Relaxed surfaces of Sn23Hg4 (I-43m)

Miller indices refer to the conventional cell with roughly a = 12.1 Å. A slab's termination, or an adsorbate's site, needn't be the most stable one. Unless it was free, the lattice is the bulk crystal's, which may come from another functional.

A (211) slab (12 Hg and 69 Sn atoms), relaxed in r2SCAN+rVV10 with the first 27 atoms held:
81
Lattice="10.4376 0 0 0 17.0446 0 0 0 28.2045" pbc="T T F"
Hg 2.192 3.154 12.06
Hg 2.192 13.89 12.06
Sn 2.475 7.083 12.461
Sn 2.475 9.961 12.461
Hg 9.15 8.522 12.603
Sn 5.219 6.392 12.651
Sn 5.219 10.653 12.651
Sn 5.954 3.751 13.378
Sn 5.954 13.294 13.378
Sn 0.66 0 13.881
Sn 3.479 0 13.881
Hg 7.342 0 13.881
Sn 8.698 4.261 13.881
Sn 8.698 12.783 13.881
Sn 5.659 8.522 14.471
Sn 1.74 6.392 15.112
Sn 1.74 10.653 15.112
Sn 4.419 2.302 15.21
Sn 10.267 2.311 15.216
Sn 4.419 14.743 15.21
Sn 10.267 14.733 15.216
Sn 9.433 6.211 15.806
Sn 9.433 10.834 15.806
Sn 2.179 3.751 16.047
Sn 2.179 13.294 16.047
Sn 3.309 8.522 16.133
Sn 7.898 8.522 16.144
Sn 8.6 1.533 7.317
Sn 8.6 15.511 7.317
Hg 8.905 5.092 7.658
Hg 8.905 11.953 7.658
Hg 5.798 0 8.047
Sn 0.814 2.24 8.247
Sn 0.814 14.804 8.247
Sn 7.219 8.522 8.441
Sn 5.434 4.115 8.571
Sn 5.434 12.93 8.571
Sn 2.648 4.19 9.288
Sn 2.648 12.854 9.288
Sn 2.155 0 9.417
Hg 3.88 8.522 9.468
Sn 9.836 8.522 9.574
Sn 8.783 2.168 10.208
Sn 6.677 6.239 10.189
Sn 0.952 6.25 10.242
Sn 0.952 10.795 10.242
Sn 6.677 10.806 10.189
Sn 8.783 14.877 10.208
Sn 5.945 2.387 10.82
Sn 5.945 14.658 10.82
Sn 9.09 4.87 11.144
Sn 9.09 12.175 11.144
Sn 4.425 0 11.174
Sn 10.304 0 11.221
Hg 5.577 5.437 16.816
Hg 5.577 11.607 16.816
Sn 6.079 1.442 17.341
Sn 6.079 15.602 17.341
Hg 2.596 0 17.427
Sn 8.803 2.171 17.628
Sn 8.803 14.874 17.628
Sn 9.313 4.871 18.35
Sn 9.313 12.173 18.35
Hg 0.387 8.522 18.472
Sn 1.654 4.427 18.762
Sn 1.654 12.618 18.762
Sn 4.013 8.522 18.88
Sn 6.974 8.522 18.883
Sn 9.381 0 19.408
Sn 2.278 1.865 19.828
Sn 5.563 5.115 19.829
Sn 5.563 11.929 19.829
Sn 2.278 15.18 19.828
Sn 5.074 2.305 19.928
Sn 5.074 14.739 19.928
Sn 6.646 0 20.34
Sn 3.067 6.282 20.46
Sn 8.045 6.319 20.459
Sn 8.045 10.726 20.459
Sn 3.067 10.762 20.46
Sn 0.919 0 21.515

A (100) slab (16 Hg and 92 Sn atoms), relaxed in r2SCAN+rVV10 with the first 44 atoms held:
108
Lattice="12.0523 0 0 0 24.1047 0 0 0 26.3323" pbc="T T F"
Sn 5.009 1.74 11.171
Sn 1.74 5.009 11.171
Sn 10.313 7.044 11.171
Sn 7.044 10.313 11.171
Sn 5.009 13.792 11.171
Sn 1.74 17.061 11.171
Sn 10.313 19.096 11.171
Sn 7.044 22.365 11.171
Sn 4.399 4.399 11.781
Sn 7.654 7.654 11.781
Sn 4.399 16.451 11.781
Sn 7.654 19.706 11.781
Sn 11.035 1.018 11.893
Sn 1.018 11.035 11.893
Sn 11.035 13.07 11.893
Sn 1.018 23.087 11.893
Hg 8.257 3.796 12.383
Hg 3.796 8.257 12.383
Hg 8.257 15.848 12.383
Hg 3.796 20.309 12.383
Sn 6.026 0 13.166
Sn 0 6.026 13.166
Sn 6.026 12.052 13.166
Sn 0 18.079 13.166
Hg 2.23 2.23 13.949
Hg 9.822 9.822 13.949
Hg 2.23 14.283 13.949
Hg 9.822 21.874 13.949
Sn 5.009 5.009 14.44
Sn 7.044 7.044 14.44
Sn 5.009 17.061 14.44
Sn 7.044 19.096 14.44
Sn 10.425 1.627 14.552
Sn 1.627 10.425 14.552
Sn 10.425 13.68 14.552
Sn 1.627 22.477 14.552
Sn 7.766 1.018 15.162
Sn 11.035 4.286 15.162
Sn 1.018 7.766 15.162
Sn 4.286 11.035 15.162
Sn 7.766 13.07 15.162
Sn 11.035 16.339 15.162
Sn 1.018 19.818 15.162
Sn 4.286 23.087 15.162
Sn 0.679 17.26 7.341
Sn 1.313 13.307 7.938
Sn 7.654 16.644 8.032
Sn 10.733 22.818 7.959
Sn 5.008 13.462 8.135
Hg 3.238 15.898 8.151
Hg 8.454 20.545 8.338
Hg 3.339 3.416 8.426
Hg 8.737 8.546 8.356
Sn 0.69 0.757 8.849
Sn 10.514 5.286 8.818
Sn 1.518 6.704 8.766
Sn 11.439 11.244 8.792
Sn 5.285 22.624 8.849
Sn 5.248 10.439 8.889
Sn 6.95 1.499 9.015
Sn 10.353 17.056 9.114
Sn 1.64 19.21 9.219
Sn 7.988 4.106 9.383
Sn 4.011 7.924 9.382
Sn 4.309 20.044 9.417
Sn 7.518 14.335 9.71
Sn 3.004 11.956 10.015
Sn 0.09 14.983 10.043
Sn 6.027 6.037 10.101
Sn 9.043 12.014 10.138
Sn 6.127 17.984 10.101
Sn 11.866 21.22 10.101
Sn 3.104 24.018 10.127
Sn 9.116 23.997 10.084
Sn 11.922 3.144 10.165
Sn 0.176 8.871 10.152
Sn 5.896 2.882 16.168
Sn 3.09 6.134 16.248
Sn 9.13 6.113 16.205
Sn 5.84 8.911 16.232
Sn 0.101 12.147 16.231
Sn 3.017 18.117 16.194
Sn 6.202 21.26 16.18
Sn 0 24.094 16.231
Sn 6.116 15.148 16.29
Sn 9.03 18.174 16.318
Sn 1.492 15.796 16.623
Sn 1.962 1.921 16.949
Sn 10.335 10.087 16.916
Sn 10.037 22.207 16.951
Sn 7.666 10.92 17.113
Sn 4.327 13.075 17.218
Sn 0.924 4.527 17.318
Sn 11.274 19.691 17.443
Sn 4.488 0.74 17.514
Sn 6.717 5.269 17.483
Sn 11.312 7.507 17.484
Sn 5.413 18.887 17.54
Sn 7.544 23.427 17.566
Hg 9.365 2.61 17.906
Hg 2.427 9.585 17.994
Hg 2.711 21.585 17.977
Hg 9.264 14.232 18.181
Sn 11.034 16.669 18.197
Sn 1.628 13.487 18.3
Sn 4.706 7.313 18.373
Sn 7.339 16.824 18.394
Sn 6.705 12.871 18.991

A (100) slab (16 Hg and 92 Sn atoms), relaxed in r2SCAN+rVV10 with the first 44 atoms held:
108
Lattice="12.0523 0 0 0 24.1047 0 0 0 26.3323" pbc="T T F"
Sn 5.009 1.74 11.171
Sn 1.74 5.009 11.171
Sn 10.313 7.044 11.171
Sn 7.044 10.313 11.171
Sn 5.009 13.792 11.171
Sn 1.74 17.061 11.171
Sn 10.313 19.096 11.171
Sn 7.044 22.365 11.171
Sn 4.399 4.399 11.781
Sn 7.654 7.654 11.781
Sn 4.399 16.451 11.781
Sn 7.654 19.706 11.781
Sn 11.035 1.018 11.893
Sn 1.018 11.035 11.893
Sn 11.035 13.07 11.893
Sn 1.018 23.087 11.893
Hg 8.257 3.796 12.383
Hg 3.796 8.257 12.383
Hg 8.257 15.848 12.383
Hg 3.796 20.309 12.383
Sn 6.026 0 13.166
Sn 0 6.026 13.166
Sn 6.026 12.052 13.166
Sn 0 18.079 13.166
Hg 2.23 2.23 13.949
Hg 9.822 9.822 13.949
Hg 2.23 14.283 13.949
Hg 9.822 21.874 13.949
Sn 5.009 5.009 14.44
Sn 7.044 7.044 14.44
Sn 5.009 17.061 14.44
Sn 7.044 19.096 14.44
Sn 10.425 1.627 14.552
Sn 1.627 10.425 14.552
Sn 10.425 13.68 14.552
Sn 1.627 22.477 14.552
Sn 7.766 1.018 15.162
Sn 11.035 4.286 15.162
Sn 1.018 7.766 15.162
Sn 4.286 11.035 15.162
Sn 7.766 13.07 15.162
Sn 11.035 16.339 15.162
Sn 1.018 19.818 15.162
Sn 4.286 23.087 15.162
Sn 0.696 17.301 7.306
Sn 1.302 13.3 7.952
Sn 7.665 16.657 8.015
Sn 10.729 22.822 7.965
Sn 5.061 13.456 8.133
Hg 3.209 15.86 8.158
Hg 3.382 3.399 8.431
Hg 8.657 8.539 8.37
Hg 8.436 20.54 8.351
Sn 10.507 5.297 8.822
Sn 1.506 6.697 8.772
Sn 11.433 11.248 8.806
Sn 5.3 22.642 8.847
Sn 0.689 0.754 8.86
Sn 5.258 10.445 8.89
Sn 6.935 1.484 9.016
Sn 10.38 17.077 9.087
Sn 1.65 19.212 9.225
Sn 7.986 4.098 9.396
Sn 3.996 7.936 9.388
Sn 4.326 20.05 9.42
Sn 7.528 14.358 9.715
Sn 3.007 11.966 10.02
Sn 6.02 6.042 10.092
Sn 9.039 12.018 10.141
Sn 0.08 14.984 10.051
Sn 6.135 17.974 10.099
Sn 11.871 21.217 10.097
Sn 3.106 24.016 10.129
Sn 9.111 24.001 10.088
Sn 11.916 3.147 10.163
Sn 0.171 8.872 10.155
Sn 5.89 2.879 16.169
Sn 3.085 6.13 16.245
Sn 9.132 6.115 16.203
Sn 5.845 8.913 16.235
Sn 0.109 12.156 16.233
Sn 3.013 18.113 16.192
Sn 6.197 21.259 16.177
Sn 12.046 24.089 16.24
Sn 6.107 15.147 16.282
Sn 9.034 18.165 16.313
Sn 1.502 15.773 16.617
Sn 1.959 1.928 16.936
Sn 10.352 10.081 16.912
Sn 10.022 22.194 16.944
Sn 7.677 10.919 17.107
Sn 4.354 13.054 17.245
Sn 0.909 4.542 17.316
Sn 11.284 19.686 17.442
Sn 4.481 0.729 17.51
Sn 6.715 5.272 17.472
Sn 11.326 7.489 17.485
Sn 5.407 18.883 17.526
Sn 7.532 23.434 17.56
Hg 9.408 2.627 17.901
Hg 2.41 9.591 17.981
Hg 2.631 21.592 17.963
Hg 9.235 14.271 18.174
Sn 11.087 16.675 18.199
Sn 1.639 13.474 18.317
Sn 4.703 7.308 18.367
Sn 7.328 16.831 18.381
Sn 6.722 12.83 19.026

A (211) slab (12 Hg and 69 Sn atoms), relaxed in r2SCAN+rVV10 with the first 34 atoms held:
81
Lattice="10.4376 0 0 0 17.0446 0 0 0 29.1834" pbc="T T F"
Hg 2.192 3.154 11.66
Hg 2.192 13.89 11.66
Sn 2.475 7.083 12.06
Sn 2.475 9.961 12.06
Hg 9.15 8.522 12.203
Sn 5.219 6.392 12.251
Sn 5.219 10.653 12.251
Sn 5.954 3.751 12.977
Sn 5.954 13.294 12.977
Sn 0.66 0 13.481
Sn 3.479 0 13.481
Hg 7.342 0 13.481
Sn 8.698 4.261 13.481
Sn 8.698 12.783 13.481
Sn 5.659 8.522 14.07
Sn 1.74 6.392 14.711
Sn 1.74 10.653 14.711
Sn 4.419 2.302 14.81
Sn 10.267 2.311 14.815
Sn 4.419 14.743 14.81
Sn 10.267 14.733 14.815
Sn 9.433 6.211 15.405
Sn 9.433 10.834 15.405
Sn 2.179 3.751 15.646
Sn 2.179 13.294 15.646
Sn 3.309 8.522 15.732
Sn 7.898 8.522 15.744
Hg 5.671 5.368 16.58
Hg 5.671 11.676 16.58
Sn 5.954 1.439 16.981
Sn 5.954 15.606 16.981
Hg 2.192 0 17.123
Sn 8.698 2.131 17.171
Sn 8.698 14.914 17.171
Sn 8.895 1.517 6.805
Sn 8.895 15.528 6.805
Sn 2.391 4.878 7.644
Sn 2.391 12.166 7.644
Sn 0.951 2.347 7.889
Sn 0.951 14.698 7.889
Sn 7.344 8.522 8.078
Hg 3.853 8.522 8.975
Sn 2.067 0 9.06
Sn 4.746 4.517 9.264
Sn 9.951 8.522 9.309
Sn 4.746 12.528 9.264
Sn 8.699 2.156 9.654
Sn 8.699 14.889 9.654
Sn 1.011 6.142 9.828
Sn 1.011 10.903 9.828
Sn 6.864 6.325 9.879
Sn 6.864 10.719 9.879
Sn 5.952 2.279 10.504
Sn 5.952 14.766 10.504
Sn 9.169 4.739 10.737
Sn 9.169 12.305 10.737
Sn 4.318 0 10.783
Sn 10.153 0 10.828
Sn 9.258 4.832 17.929
Sn 9.258 12.213 17.929
Hg 0.368 8.522 18.142
Sn 1.613 4.433 18.36
Sn 1.613 12.612 18.36
Sn 4.058 8.522 18.46
Sn 7.003 8.522 18.499
Sn 9.314 0 19.003
Sn 2.188 1.894 19.502
Sn 2.188 15.15 19.502
Sn 5.003 2.312 19.585
Sn 5.539 5.119 19.567
Sn 5.539 11.926 19.567
Sn 5.003 14.732 19.585
Sn 6.596 0 19.983
Sn 3.021 6.325 20.057
Sn 8.071 6.299 20.101
Sn 3.021 10.72 20.057
Sn 8.071 10.745 20.101
Hg 9.043 2.99 20.864
Hg 9.043 14.054 20.864
Sn 0.787 0 21.17
Hg 5.346 8.522 21.721

A (110) slab (8 Hg and 46 Sn atoms), relaxed in r2SCAN+rVV10 with the first 24 atoms held:
54
Lattice="10.4376 0 0 -3.4792 9.8407 0 0 0 29.8855" pbc="T T F"
Sn 5.219 0 11.401
Sn -1.74 4.92 11.401
Sn 5.954 4.417 11.912
Sn 2.179 7.086 11.912
Hg 2.192 3.099 12.508
Sn 5.954 1.924 13.351
Sn 4.419 6.249 13.361
Sn -0.171 6.255 13.351
Sn 8.698 1.23 13.532
Sn -1.74 8.611 13.532
Sn 5.954 8.42 14.223
Sn 2.179 0.59 15.662
Sn -0.171 2.251 15.662
Sn 4.419 2.263 15.662
Sn 0.66 4.92 15.662
Sn 3.479 4.92 15.662
Hg 7.342 4.92 15.662
Hg 2.192 8.563 15.662
Sn 5.954 8.42 17.101
Sn 8.698 1.23 17.793
Sn -1.74 8.611 17.793
Sn 5.954 1.924 17.974
Sn 4.419 6.249 17.964
Sn -0.171 6.255 17.974
Sn 7.548 0.298 6.773
Sn -2.235 7.216 6.773
Hg 3.904 0.026 7.648
Hg -1.277 3.69 7.648
Sn 6.728 9.515 7.723
Sn 2.52 3.564 7.887
Sn 6.006 5.979 8.059
Sn 3.635 7.655 8.059
Sn 5.076 3.589 9.314
Sn 1.692 5.982 9.314
Sn 6.829 1.314 9.394
Sn -1.038 6.876 9.394
Sn 1.107 1.566 9.467
Hg 5.863 8.291 10.579
Sn 9.187 2.163 10.891
Sn -1.023 9.383 10.891
Hg 2.015 2.85 18.517
Sn 6.143 4.483 19.326
Sn 2.179 7.286 19.326
Sn 5.018 0.154 20.03
Sn -1.527 4.782 20.03
Sn 9.081 1.934 20.538
Sn -1.204 9.206 20.538
Hg 5.745 8.125 20.833
Sn 2.287 3.234 21.397
Sn 5.179 2.982 21.51
Sn 1.085 5.877 21.51
Sn 6.928 0.804 22.227
Sn -1.552 6.8 22.227
Sn 0.751 1.063 22.265

A (321) slab (16 Hg and 92 Sn atoms), relaxed in r2SCAN+rVV10 with the first 43 atoms held:
108
Lattice="10.4376 0 0 -3.4792 26.036 0 0 0 27.1571" pbc="T T F"
Sn 5.659 18.151 11.449
Sn 2.475 20.613 11.677
Sn 0 5.579 11.835
Hg 3.863 5.579 11.835
Sn 7.619 5.579 11.835
Sn 1.74 12.088 11.835
Sn -1.004 12.803 11.779
Sn 5.219 25.106 11.835
Sn 2.475 9.357 12.049
Hg 5.671 14.189 12.19
Sn -1.004 15.629 12.323
Sn 0.94 22.819 12.446
Sn 6.788 22.821 12.435
Sn 5.219 9.764 12.64
Sn 1.74 16.273 12.64
Sn 2.475 25.153 12.551
Sn 0.94 3.068 12.705
Sn 6.788 3.057 12.709
Hg -1.288 19.563 12.672
Sn 9.138 1.487 13.253
Sn 0.94 7.588 13.575
Sn 6.788 7.597 13.582
Sn 2.475 18.729 13.853
Hg -1.288 25.758 13.864
Sn 2.179 13.836 14.025
Sn 8.698 11.623 14.251
Sn 5.219 18.132 14.251
Sn 9.138 8.853 14.67
Sn 5.954 11.314 14.898
Sn 2.475 3.505 15
Sn 5.219 2.79 15.056
Sn -1.74 15.808 15.056
Sn -2.819 22.317 15.056
Sn 0 22.317 15.056
Hg 3.863 22.317 15.056
Sn 5.954 0.059 15.27
Hg 9.15 4.891 15.412
Sn 2.475 6.331 15.544
Sn -0.171 13.522 15.656
Sn 4.419 13.52 15.667
Sn 5.954 15.854 15.772
Sn 8.698 0.465 15.861
Sn 5.219 6.974 15.861
Sn -1.091 10.543 7.387
Sn 3.296 1.002 7.705
Sn 5.204 8.582 8.029
Hg 5.434 18.781 8.018
Sn 6.315 0.948 8.236
Sn 3.923 15.068 8.22
Sn 5.196 22.118 8.231
Sn 2.929 3.896 8.315
Sn 5.859 3.807 8.648
Sn 1.467 10.691 8.629
Sn 9.154 7.875 8.696
Sn 5.398 25.134 8.984
Hg 0.451 14.776 9.147
Sn 1.963 19.409 9.083
Sn 0.955 6.054 9.169
Sn -2.553 21.441 9.162
Hg 2.264 23.459 9.167
Sn 6.689 6.482 9.305
Sn 6.565 14.675 9.256
Sn 2.721 8.255 9.399
Sn 8.008 12.173 9.409
Sn -2.169 25.769 9.374
Sn 3.456 12.541 9.553
Hg 9.189 2.72 9.713
Sn -0.826 19.275 9.901
Sn 5.669 10.673 9.987
Sn 3.208 17.004 10.271
Sn 7.957 16.957 10.27
Sn 2.543 2.119 10.585
Sn -1.328 23.436 10.8
Sn 5.262 1.387 10.957
Sn 5.253 20.956 10.974
Hg 9.036 9.15 11.308
Sn -1.335 18.631 15.389
Hg 2.241 10.428 15.493
Sn 6.593 19.873 15.926
Sn 1.133 19.856 16.079
Sn 6.643 24.239 16.851
Sn 1.021 24.265 16.876
Sn -1.38 25.798 17.014
Sn 5.849 9.494 17.138
Sn 5.655 4.538 17.302
Sn 8.607 8.703 17.496
Sn 1.676 2.532 17.579
Hg 1.992 16.872 17.753
Sn 0.252 10.592 17.942
Hg 7.335 13.094 17.903
Sn -0.745 15.98 17.878
Sn 8.4 4.45 18.075
Sn 3.022 22.594 18.173
Sn 1.839 6.361 18.335
Hg -1.386 21.479 18.345
Sn 9.384 1.792 18.352
Sn 3.55 13.084 18.353
Sn 6.817 17.485 18.386
Sn 5.231 20.138 18.399
Sn 0.644 13.331 18.492
Hg 5.795 1.256 18.61
Sn 2.659 9.107 18.627
Sn 4.504 15.818 18.56
Sn 2.29 19.861 18.741
Sn 3.505 4.087 19.281
Sn 5.666 22.971 19.29
Sn -0.873 6.724 19.362
Sn 4.798 10.739 19.568

A (321) slab (16 Hg and 92 Sn atoms), relaxed in r2SCAN+rVV10 with the first 43 atoms held:
108
Lattice="10.4376 0 0 -3.4792 26.036 0 0 0 27.1571" pbc="T T F"
Sn 5.659 18.151 11.449
Sn 2.475 20.613 11.677
Sn 0 5.579 11.835
Hg 3.863 5.579 11.835
Sn 7.619 5.579 11.835
Sn 1.74 12.088 11.835
Sn -1.004 12.803 11.779
Sn 5.219 25.106 11.835
Sn 2.475 9.357 12.049
Hg 5.671 14.189 12.19
Sn -1.004 15.629 12.323
Sn 0.94 22.819 12.446
Sn 6.788 22.821 12.435
Sn 5.219 9.764 12.64
Sn 1.74 16.273 12.64
Sn 2.475 25.153 12.551
Sn 0.94 3.068 12.705
Sn 6.788 3.057 12.709
Hg -1.288 19.563 12.672
Sn 9.138 1.487 13.253
Sn 0.94 7.588 13.575
Sn 6.788 7.597 13.582
Sn 2.475 18.729 13.853
Hg -1.288 25.758 13.864
Sn 2.179 13.836 14.025
Sn 8.698 11.623 14.251
Sn 5.219 18.132 14.251
Sn 9.138 8.853 14.67
Sn 5.954 11.314 14.898
Sn 2.475 3.505 15
Sn 5.219 2.79 15.056
Sn -1.74 15.808 15.056
Sn -2.819 22.317 15.056
Sn 0 22.317 15.056
Hg 3.863 22.317 15.056
Sn 5.954 0.059 15.27
Hg 9.15 4.891 15.412
Sn 2.475 6.331 15.544
Sn -0.171 13.522 15.656
Sn 4.419 13.52 15.667
Sn 5.954 15.854 15.772
Sn 8.698 0.465 15.861
Sn 5.219 6.974 15.861
Sn -1.08 10.554 7.401
Sn 3.317 0.963 7.719
Sn 5.2 8.583 8.039
Hg 5.492 18.773 8.022
Sn 6.344 0.959 8.246
Sn 2.895 3.874 8.209
Sn 3.913 15.063 8.211
Sn 5.191 22.137 8.244
Sn 5.809 3.81 8.629
Sn 1.487 10.689 8.626
Sn 9.15 7.896 8.725
Sn 5.411 25.151 8.985
Hg 0.455 14.771 9.149
Sn 1.971 19.404 9.084
Sn -2.554 21.421 9.144
Sn 0.934 6.038 9.159
Hg 2.267 23.483 9.184
Sn 6.677 6.47 9.308
Sn 6.558 14.682 9.257
Sn 2.711 8.232 9.407
Sn 8.005 12.182 9.411
Sn -2.159 25.771 9.407
Sn 3.461 12.543 9.56
Hg 9.149 2.698 9.73
Sn -0.819 19.277 9.899
Sn 5.669 10.681 9.992
Sn 3.213 16.999 10.27
Sn 7.959 16.959 10.269
Sn 2.549 2.163 10.556
Sn -1.332 23.414 10.797
Sn 5.255 1.388 10.958
Sn 5.254 20.955 10.975
Hg 9.012 9.159 11.332
Sn -1.364 18.64 15.388
Hg 2.274 10.389 15.489
Sn 6.563 19.888 15.937
Sn 1.116 19.847 16.073
Sn 6.651 24.244 16.847
Sn 1.027 24.265 16.883
Sn -1.374 25.796 17.011
Sn 5.846 9.496 17.136
Sn 5.651 4.536 17.304
Sn 8.602 8.712 17.499
Sn 1.679 2.53 17.579
Hg 2.01 16.884 17.768
Sn 0.227 10.624 17.936
Hg 7.321 13.111 17.93
Sn -0.735 15.988 17.875
Sn 8.395 4.451 18.075
Sn 3.059 22.588 18.13
Sn 9.384 1.798 18.348
Sn 1.829 6.38 18.331
Sn 3.549 13.084 18.348
Sn 6.829 17.49 18.407
Sn 5.257 20.12 18.447
Hg -1.373 21.455 18.354
Sn 0.647 13.35 18.499
Hg 5.8 1.264 18.597
Sn 2.629 9.133 18.611
Sn 4.525 15.817 18.558
Sn 2.29 19.876 18.729
Sn 3.494 4.102 19.277
Sn 5.681 22.981 19.289
Sn -0.881 6.727 19.358
Sn 4.785 10.733 19.562

A (411) slab (16 Hg and 92 Sn atoms), relaxed in r2SCAN+rVV10 with the first 41 atoms held:
108
Lattice="17.0446 0 0 -8.5223 18.0785 0 0 0 26.5625" pbc="T T F"
Sn 0 12.052 11.621
Sn -3.751 9.534 11.81
Sn 3.751 9.534 11.81
Hg 8.522 6.248 11.934
Sn -2.311 15.928 11.912
Sn 2.311 15.928 11.912
Sn 0 0.381 12.16
Sn -6.392 14.061 12.331
Sn 6.392 14.061 12.331
Sn -6.211 16.89 12.252
Sn 6.211 16.89 12.252
Hg 3.154 2.752 12.359
Hg 13.89 2.752 12.359
Hg 0 8.335 12.672
Sn 7.083 2.589 12.822
Sn 9.961 2.589 12.822
Sn 8.522 10.116 12.782
Sn 4.261 7.031 13.041
Sn 12.783 7.031 13.041
Sn -2.302 11.51 13.155
Sn 2.302 11.51 13.155
Sn -3.751 13.892 13.351
Sn 3.751 13.892 13.351
Sn 0 4.721 13.695
Sn 8.522 12.829 13.741
Sn 6.392 0 13.752
Sn 10.653 0 13.752
Sn 0 2.009 14.462
Sn -4.772 17.569 14.651
Sn 4.772 17.569 14.651
Sn -2.311 5.884 14.753
Sn 2.311 5.884 14.753
Hg 0 14.283 14.775
Sn 8.522 8.416 15.001
Sn 6.211 6.847 15.093
Sn 10.834 6.847 15.093
Sn 6.392 4.017 15.172
Sn 10.653 4.017 15.172
Hg 5.368 10.787 15.2
Hg 11.676 10.787 15.2
Hg 8.522 16.37 15.513
Sn -1.659 5.001 6.641
Sn 1.368 4.893 6.775
Sn 12.1 10.146 8.025
Sn 8.496 3.672 8.294
Sn 14.782 2.864 8.417
Sn 2.341 2.894 8.551
Sn 5.926 7.971 8.754
Sn 8.325 6.476 8.994
Sn 10.803 7.831 9.157
Sn 2.704 8.805 9.154
Sn -2.265 5.981 9.338
Sn -2.534 8.904 9.26
Sn 2.172 5.888 9.443
Hg 8.661 15.918 9.531
Sn 10.408 12.879 9.625
Sn 12.719 1.585 9.929
Sn 4.353 1.49 10.008
Sn -0.019 2.189 9.968
Sn 0.101 9.671 10.003
Hg -3.386 12.725 9.958
Hg 3.783 12.722 9.979
Sn -4.414 16.693 9.96
Sn 4.386 16.805 10.012
Sn 6.356 3.491 10.233
Sn 10.631 3.465 10.223
Sn 7.544 12.415 10.325
Hg 8.515 0.302 10.397
Sn 4.858 5.902 10.514
Sn 12.223 5.783 10.573
Sn -0.083 4.975 10.908
Sn 6.408 9.855 10.866
Sn 10.7 10.198 10.934
Sn 0.005 14.76 10.95
Sn 14.344 2.01 15.267
Sn 3.577 3.428 15.371
Sn -1.235 10.512 15.594
Sn 8.496 0.11 15.731
Sn 1.686 10.348 15.699
Sn -4.36 15.04 15.87
Sn 4.408 15.02 15.912
Sn 2.107 1.212 16.372
Sn 13.188 4.174 16.604
Sn -1.916 7.964 16.623
Sn 8.534 12.767 16.597
Sn 8.505 2.898 16.922
Sn 2.277 7.743 16.908
Sn 1.813 14.822 17.11
Sn -1.825 14.867 17.148
Sn 12.328 8.149 17.167
Hg -0.026 4.519 17.29
Hg 11.456 0.945 17.436
Sn 8.492 9.965 17.433
Hg 5.526 0.644 17.465
Sn 5.006 6.995 17.694
Hg 8.576 6.172 17.822
Sn -6.226 14.047 17.834
Sn -2.063 12.111 17.881
Sn 6.324 14.118 17.895
Sn 5.59 3.887 18.006
Sn -4.839 11.575 18.04
Sn 5.015 11.559 18.008
Sn 2.233 12.126 17.95
Sn 0.015 16.756 18.274
Sn 0.075 10.433 18.716
Sn 0.007 7.456 18.758
Sn 6.238 9.245 19.109
Sn 10.763 9.375 19.166

A (411) slab (16 Hg and 92 Sn atoms), relaxed in r2SCAN+rVV10 with the first 41 atoms held:
108
Lattice="17.0446 0 0 -8.5223 18.0785 0 0 0 26.5625" pbc="T T F"
Sn 0 12.052 11.621
Sn -3.751 9.534 11.81
Sn 3.751 9.534 11.81
Hg 8.522 6.248 11.934
Sn -2.311 15.928 11.912
Sn 2.311 15.928 11.912
Sn 0 0.381 12.16
Sn -6.392 14.061 12.331
Sn 6.392 14.061 12.331
Sn -6.211 16.89 12.252
Sn 6.211 16.89 12.252
Hg 3.154 2.752 12.359
Hg 13.89 2.752 12.359
Hg 0 8.335 12.672
Sn 7.083 2.589 12.822
Sn 9.961 2.589 12.822
Sn 8.522 10.116 12.782
Sn 4.261 7.031 13.041
Sn 12.783 7.031 13.041
Sn -2.302 11.51 13.155
Sn 2.302 11.51 13.155
Sn -3.751 13.892 13.351
Sn 3.751 13.892 13.351
Sn 0 4.721 13.695
Sn 8.522 12.829 13.741
Sn 6.392 0 13.752
Sn 10.653 0 13.752
Sn 0 2.009 14.462
Sn -4.772 17.569 14.651
Sn 4.772 17.569 14.651
Sn -2.311 5.884 14.753
Sn 2.311 5.884 14.753
Hg 0 14.283 14.775
Sn 8.522 8.416 15.001
Sn 6.211 6.847 15.093
Sn 10.834 6.847 15.093
Sn 6.392 4.017 15.172
Sn 10.653 4.017 15.172
Hg 5.368 10.787 15.2
Hg 11.676 10.787 15.2
Hg 8.522 16.37 15.513
Sn -1.661 4.989 6.647
Sn 1.366 4.938 6.771
Sn 12.112 10.176 8.036
Sn 8.486 3.678 8.291
Sn 14.762 2.868 8.435
Sn 2.316 2.891 8.501
Sn 5.91 7.958 8.786
Sn 8.331 6.484 8.987
Sn 10.807 7.847 9.144
Sn 2.697 8.769 9.176
Sn -2.276 5.98 9.345
Sn -2.532 8.9 9.258
Sn 2.173 5.864 9.466
Hg 8.658 15.912 9.537
Sn 10.421 12.877 9.62
Sn 12.71 1.582 9.945
Sn 4.307 1.501 9.999
Sn -0.019 2.172 9.955
Sn 0.098 9.676 10.004
Hg -3.38 12.742 9.959
Hg 3.785 12.717 9.97
Sn -4.417 16.697 9.969
Sn 4.386 16.801 10.014
Sn 6.35 3.466 10.228
Sn 10.621 3.466 10.218
Sn 7.549 12.419 10.325
Hg 8.528 0.295 10.397
Sn 4.853 5.871 10.527
Sn 12.205 5.788 10.572
Sn 0.004 14.768 10.839
Sn -0.104 4.949 10.908
Sn 6.403 9.863 10.869
Sn 10.698 10.198 10.934
Sn 14.336 2.027 15.242
Sn 3.569 3.419 15.361
Sn -1.242 10.516 15.599
Sn 8.493 0.121 15.738
Sn 1.677 10.351 15.697
Sn -4.36 15.039 15.868
Sn 4.408 15.019 15.911
Sn 2.098 1.2 16.386
Sn 13.188 4.181 16.618
Sn -1.918 7.966 16.621
Sn 8.513 12.768 16.599
Sn 8.506 2.908 16.937
Sn 2.262 7.746 16.903
Sn 1.808 14.819 17.107
Sn -1.821 14.868 17.145
Sn 12.326 8.15 17.168
Hg -0.057 4.511 17.294
Hg 5.541 0.676 17.421
Hg 11.448 0.967 17.418
Sn 8.494 9.965 17.436
Sn 4.992 7.013 17.684
Hg 8.585 6.177 17.829
Sn -6.231 14.04 17.817
Sn -2.065 12.116 17.887
Sn 6.301 14.098 17.904
Sn 5.553 3.901 17.983
Sn 5.002 11.539 18.01
Sn -4.841 11.572 18.039
Sn 2.222 12.123 17.955
Sn 0.018 16.759 18.276
Sn 0.066 10.427 18.72
Sn 0.001 7.448 18.759
Sn 6.245 9.235 19.118
Sn 10.763 9.373 19.173
